Computed properties of Hf3NbC2N2 (R-3m)

This crystal was derived from Zr3TaC2N2 (R-3m; itself a constructed crystal) by replacing Zr by Hf, then replacing Ta by Nb.

VASP relaxed the cell in r2SCAN, with PBE PAW potentials (C, N, Nb_sv, Hf_pv), a 520 eV cutoff, Gaussian smearing of 0.1 eV. A copy was also relaxed with the machine-learned potential PET-OMat-S.

Computing times, on virtual CPUs of a shared AMD EPYC server
Method | k-points | One run
r2SCAN (VASP) | 14×14×14 | not given
MS-B86bl (VASP) | 14×14×14 | not given
PET-OMat-S | n/a | under 1 s on 1 CPU
PBEsol+DMFT (w2dynamics) | 12×12×12 | 17 min on 8 CPUs
One run is the wall time to compute the 8-atom cell from scratch, at fixed geometry with those k-points, plus any analysis of its bands, orbitals and charges, which differs between methods. DMFT's k-points and times are for primitive cells, which can have fewer atoms, and one run covers its bands and all the iterations of its loop.

The formation energy's elemental references include diamond-cubic C. The density of states is a broadened average over interpolated bands, and can be 20% or more from the value at the Fermi level itself. A review of the runs doubts the density of states, as the k-mesh, or the interpolation on it, may be too coarse.

data_Hf3NbC2N2
_symmetry_space_group_name_H-M 'R-3m'
_symmetry_Int_Tables_number 166
_cell_length_a 3.211
_cell_length_b 3.211
_cell_length_c 31.397
_cell_angle_alpha 90
_cell_angle_beta 90
_cell_angle_gamma 120
loop_
_atom_site_label
_atom_site_fract_x
_atom_site_fract_y
_atom_site_fract_z
C1 0 0 0.1251
N1 0 0 0.374
Hf1 0 0 0
Hf2 0 0 0.2481
Nb1 0 0 0.5

Property | r2SCAN | PET-OMat-S
Formation energy (eV/atom) | −1.511 | −1.331
Volume per atom (Å³) | 11.68 | 11.83
Bulk modulus (GPa) | n/a | 256
Density of states at E_F (states/eV per atom) | 0.27 | n/a

It has no band gap in r2SCAN, and the states at the Fermi level are mainly Hf d and Nb d. Dynamical mean-field theory (PBEsol+DMFT in w2dynamics; U = 3.1 eV and J = 0.48 eV on Nb d; a static U of 6 eV on N p) describes the paramagnet at 600 K. Such results depend on U and J, and some true Mott insulators stay metals. The paramagnet is a Fermi liquid. It has a mass enhancement of 1.0 and no large unscreened d moment.

At 0 K, PET-OMat-S finds no imaginary vibration in a supercell of 32 atoms.